Relaxed point defects in WZr2C3 (C2/m)

Each is one defect in a periodic cell, named by the atoms that it adds and removes. Nearby atoms may have rearranged, and its site needn't be the most stable one. Unless it was free, the lattice is the bulk crystal's, which may come from another functional.

Cu in place of one Zr atom (C36CuW12Zr23), relaxed in r2SCAN:
72
Lattice="3.7343 0 -10.5793 10.2547 -4.8479 -5.295 -20.5093 0 10.59" pbc="T T T"
C 8.384 -3.191 -11.84
W 6.47 -3.279 -10.575
C 4.696 -3.182 -9.357
C 1.898 -1.657 -9.325
Zr 2.818 -3.257 -7.984
Zr 8.372 -3.257 -7.96
Zr 0.019 -1.614 -7.944
C 0.927 -3.194 -6.552
C 6.496 -3.204 -6.558
C 3.712 -1.662 -6.557
C -1.871 -1.657 -6.545
C 0.984 0 -6.528
W -0.941 -3.235 -5.269
W 4.675 -3.235 -5.311
W -3.785 -1.569 -5.28
W 1.867 -1.642 -5.29
Zr -0.927 0 -5.298
C -5.559 -1.666 -4.062
C -8.438 0 -4.081
C -8.357 -3.191 -4.03
C -2.762 -3.204 -4.021
C 2.807 -3.194 -4.027
C 0.022 -1.662 -4.023
C -2.841 0 -4.047
Zr -7.436 -1.591 -2.689
Zr -1.883 -1.591 -2.665
Zr -4.689 0 -2.699
Zr -4.638 -3.257 -2.62
Zr 0.916 -3.257 -2.595
Zr -10.236 -3.234 -2.649
Zr 3.715 -1.614 -2.636
Zr -10.266 0 -2.609
Zr 0.925 0 -2.646
C -6.542 -3.186 -1.262
C -9.328 -1.654 -1.257
C 1.837 -1.657 -1.254
C -3.759 -1.644 -1.263
C -0.962 -3.182 -1.223
C -12.072 0 -1.227
C -6.474 0 -1.244
C -0.89 0 -1.24
W -2.736 -3.279 -0.005
W -8.388 -3.206 0.005
W 0 -1.654 0
W -11.195 -1.613 0.026
W -5.58 -1.613 -0.016
Zr -13.976 0 0.019
Zr -8.388 0 0.005
Zr -2.799 0 -0.008
C -4.703 0 1.238
C -10.233 -3.186 1.272
C -4.65 -3.191 1.261
C -7.447 -1.654 1.268
C -13.017 -1.644 1.274
C -15.885 0 1.251
C -10.301 0 1.254
Zr -6.509 0 2.62
Zr -6.539 -3.234 2.659
Zr -14.892 -1.591 2.675
Zr -9.339 -1.591 2.7
Zr -17.7 0 2.657
Zr -12.086 0 2.709
C -8.418 -3.191 4.041
C -11.216 -1.666 4.072
C -13.934 0 4.058
C -8.337 0 4.092
W -10.255 -3.193 5.295
W -12.991 -1.569 5.29
Zr -15.848 0 5.309
Cu -10.255 0 5.295
C -17.759 0 6.539
C -14.904 -1.657 6.556

Cu in place of one W atom (C36CuW11Zr24), relaxed in r2SCAN:
72
Lattice="3.7343 0 -10.5793 10.2547 -4.8479 -5.295 -20.5093 0 10.59" pbc="T T T"
Zr 10.226 -3.246 -13.173
C 8.36 -3.204 -11.827
W 6.545 -3.254 -10.538
C 1.825 -4.838 -9.345
C 7.419 -4.819 -9.332
C 4.704 -3.199 -9.305
C 1.9 -1.66 -9.324
Zr 0.024 -1.609 -7.959
Zr 5.621 -4.822 -7.888
Zr 2.816 -3.236 -7.929
C 0.913 -3.195 -6.55
C -1.855 -1.671 -6.559
C -1.809 -4.841 -6.523
C 6.527 -3.193 -6.532
C 3.708 -1.655 -6.542
C 0.981 -0.007 -6.525
Zr -3.758 -4.836 -5.296
Zr 7.493 -4.836 -5.283
W -0.946 -3.231 -5.344
W -3.811 -1.659 -5.285
W 1.867 -1.575 -5.29
Zr -0.933 -0.009 -5.278
W 4.681 -3.231 -5.236
C 5.543 -4.841 -4.057
C -8.463 -3.158 -3.993
C -2.792 -3.193 -4.047
C 2.821 -3.195 -4.029
C 0.026 -1.655 -4.037
C -5.485 -1.574 -4.01
Zr -7.453 -4.825 -2.661
Zr -1.887 -4.822 -2.692
Zr -4.691 -3.24 -2.693
Zr 0.918 -3.236 -2.65
Zr -7.449 -1.604 -2.677
Zr -1.888 -1.624 -2.688
Zr -10.245 -0.024 -2.651
C -6.544 -3.187 -1.266
C -0.97 -3.199 -1.274
C -3.755 -1.658 -1.254
C 1.834 -1.66 -1.255
C -0.897 -0.11 -1.258
C -3.685 -4.819 -1.247
C 1.909 -4.838 -1.234
C -9.335 -1.655 -1.249
C -6.478 -0.011 -1.234
Zr 0 -4.844 0
W -2.811 -3.254 -0.042
W -8.388 -3.211 0.005
W -5.591 -1.628 -0.046
W 0 -1.544 0
Zr -8.388 -0.004 0.005
W -11.184 -1.628 0.057
C -4.626 -3.204 1.248
C -10.297 -0.011 1.244
C -10.231 -3.187 1.276
C -13.02 -1.658 1.265
C -7.44 -1.655 1.26
C -15.878 -0.11 1.269
Zr -6.492 -3.246 2.594
Zr -9.323 -4.825 2.672
Zr -12.084 -3.24 2.704
Zr -14.887 -1.624 2.699
Zr -9.326 -1.604 2.688
Zr -6.53 -0.024 2.661
C -8.312 -3.158 4.004
C -11.29 -1.574 4.02
Cu -10.255 -3.233 5.295
W -12.964 -1.659 5.295
Zr -15.842 -0.009 5.289
C -17.756 -0.007 6.536
C -14.92 -1.671 6.57
Zr -16.799 -1.609 7.97

Cu in place of one C atom (C35CuW12Zr24), relaxed in r2SCAN:
72
Lattice="3.7343 0 -10.5793 10.2547 -4.8479 -5.295 -20.5093 0 10.59" pbc="T T T"
Zr 10.259 -3.234 -13.243
C 8.383 -3.189 -11.845
W 6.494 -3.181 -10.575
C 4.687 -3.2 -9.317
C 1.891 -1.666 -9.313
Zr 8.41 -3.255 -7.973
Zr 2.82 -3.239 -7.949
Zr 0.004 -1.614 -7.948
Zr 5.663 -1.681 -7.832
Zr 2.71 0 -7.784
C 0.925 -3.186 -6.547
C 6.518 -3.21 -6.532
C -1.872 -1.659 -6.55
C 3.716 -1.669 -6.533
C 0.961 0 -6.509
W -0.936 -3.188 -5.29
W 4.63 -3.207 -5.281
W -3.76 -1.667 -5.28
W 1.855 -1.659 -5.282
Zr -6.5 0 -5.29
Zr -0.927 0 -5.293
C -2.841 0 -4.056
C -8.364 -3.182 -4.018
C -2.773 -3.185 -4.029
C 2.822 -3.202 -4.03
C 0.026 -1.654 -4.035
C -5.568 -1.648 -4.022
C -8.433 0 -4.037
Zr 0.955 -3.249 -2.685
Zr -7.435 -1.609 -2.654
Zr -1.845 -1.593 -2.678
Zr -10.247 0 -2.616
Zr -4.656 0 -2.647
Zr -4.591 -3.167 -2.537
C -0.956 -3.219 -1.295
C -9.329 -1.662 -1.252
C 1.846 -1.671 -1.266
C -6.539 -3.179 -1.238
C -3.737 -1.638 -1.237
C -12.058 0 -1.239
C -6.472 0 -1.21
C -0.879 0 -1.236
W -0.085 -1.821 -0.108
W -8.399 -3.189 0.013
W -2.82 -3.241 0.037
W -11.191 -1.66 0.005
W -5.625 -1.641 0.014
Zr -13.843 0 -0.044
Zr -8.384 0 0.001
Zr -2.76 0 0.011
Cu -15.955 0 1.212
C -10.3 0 1.223
C -4.702 0 1.238
C -10.228 -3.194 1.26
C -4.638 -3.196 1.269
C -13.028 -1.662 1.266
C -7.433 -1.646 1.265
Zr -6.518 -3.234 2.628
Zr -9.3 -1.598 2.611
Zr -12.121 0 2.649
Zr -6.521 0 2.66
C -8.409 -3.177 4.029
C -11.21 -1.629 4
C -13.943 0 4.071
C -8.334 0 4.056
W -10.34 -3.027 5.187
W -13.075 -1.607 5.332
Zr -15.843 0 5.304
C -17.762 0 6.535
C -14.892 -1.652 6.564
Zr -16.773 -1.614 7.923
Zr -19.574 0 7.98
